Relaxed surfaces of RuCu (R-3m)

Miller indices refer to the conventional cell with roughly a = 2.6 Å, c = 25.0 Å. A slab's termination, or an adsorbate's site, needn't be the most stable one. Unless it was free, the lattice is the bulk crystal's, which may come from another functional.

A (0001) slab (2 Cu and 2 Ru atoms), relaxed in RPBE:
4
Lattice="2.6973 0 0 -1.3487 2.336 0 0 0 20.9078" pbc="T T F"
Cu 0 0 7.247
Ru 1.349 0.779 9.424
Ru 0 0 11.484
Cu 1.349 0.779 13.661

A (0001) slab with H added as an adsorbate (8 Cu, 1 H and 8 Ru atoms), relaxed in RPBE with the first 8 atoms held:
17
Lattice="5.3947 0 0 -2.6973 4.6719 0 0 0 20.9078" pbc="T T F"
Cu 0 0 5.997
Cu 2.697 0 5.997
Cu -1.349 2.336 5.997
Cu 1.349 2.336 5.997
Ru 1.349 0.779 8.174
Ru 4.046 0.779 8.174
Ru 0 3.115 8.174
Ru 2.697 3.115 8.174
Ru 2.711 0.008 10.2
Ru 5.381 0.008 10.2
Ru 4.046 2.32 10.2
Ru 1.349 2.336 10.286
Cu 1.349 0.752 12.436
Cu 4.046 0.779 12.387
Cu -0.023 3.128 12.436
Cu 2.72 3.128 12.435
H -1.349 3.893 13.323

A (0001) slab with H added as an adsorbate (8 Cu, 1 H and 8 Ru atoms), relaxed in RPBE with the first 8 atoms held:
17
Lattice="5.3947 0 0 -2.6973 4.6719 0 0 0 20.9078" pbc="T T F"
Cu 0 0 5.997
Cu 2.697 0 5.997
Cu -1.349 2.336 5.997
Cu 1.349 2.336 5.997
Ru 1.349 0.779 8.174
Ru 4.046 0.779 8.174
Ru 0 3.115 8.174
Ru 2.697 3.115 8.174
Ru 0 0 10.183
Ru 2.697 0.002 10.231
Ru 1.35 2.335 10.231
Ru 4.044 2.335 10.231
Cu 1.323 0.764 12.444
Cu 4.072 0.764 12.444
Cu 0 3.115 12.388
Cu 2.697 3.144 12.444
H 0 0 13.338

A (0001) slab with H added as an adsorbate (8 Cu, 1 H and 8 Ru atoms), relaxed in RPBE with the first 8 atoms held:
17
Lattice="5.3947 0 0 -2.6973 4.6719 0 0 0 20.9078" pbc="T T F"
Cu 0 0 5.997
Cu 2.697 0 5.997
Cu -1.349 2.336 5.997
Cu 1.349 2.336 5.997
Ru 1.349 0.779 8.174
Ru 4.046 0.779 8.174
Ru 0 3.115 8.174
Ru 2.697 3.115 8.174
Ru -1.349 2.336 10.218
Ru 1.349 2.343 10.22
Ru 0.006 4.668 10.22
Ru 2.691 4.668 10.22
Cu 4.046 0.776 12.412
Cu 0.003 3.116 12.412
Cu 2.695 3.116 12.412
Cu 1.349 0.779 12.456
H 1.349 0.779 13.981

A (0001) slab with CO added as an adsorbate (1 C, 8 Cu, 1 O and 8 Ru atoms), relaxed in RPBE with the first 8 atoms held:
18
Lattice="5.3947 0 0 -2.6973 4.6719 0 0 0 20.9078" pbc="T T F"
Cu 0 0 5.997
Cu 2.697 0 5.997
Cu -1.349 2.336 5.997
Cu 1.349 2.336 5.997
Ru 1.349 0.779 8.174
Ru 4.046 0.779 8.174
Ru 0 3.115 8.174
Ru 2.697 3.115 8.174
Ru 2.714 0.009 10.22
Ru 5.378 0.009 10.219
Ru 1.349 2.336 10.211
Ru 4.046 2.316 10.22
Cu 1.35 0.777 12.367
Cu -0.002 3.115 12.367
Cu 2.699 3.114 12.367
Cu 4.047 0.778 12.529
C 4.07 0.759 14.389
O 4.089 0.744 15.542

A (0001) slab with CO added as an adsorbate (1 C, 8 Cu, 1 O and 8 Ru atoms), relaxed in RPBE with the first 8 atoms held:
18
Lattice="5.3947 0 0 -2.6973 4.6719 0 0 0 20.9078" pbc="T T F"
Cu 0 0 5.997
Cu 2.697 0 5.997
Cu -1.349 2.336 5.997
Cu 1.349 2.336 5.997
Ru 1.349 0.779 8.174
Ru 4.046 0.779 8.174
Ru 0 3.115 8.174
Ru 2.697 3.115 8.174
Ru 0 0 10.18
Ru 2.697 0.012 10.238
Ru 1.359 2.33 10.238
Ru 4.035 2.33 10.238
Cu 0 3.115 12.377
Cu 1.323 0.764 12.459
Cu 4.072 0.764 12.459
Cu 2.697 3.144 12.459
C 0 0 13.891
O 0 0 15.07
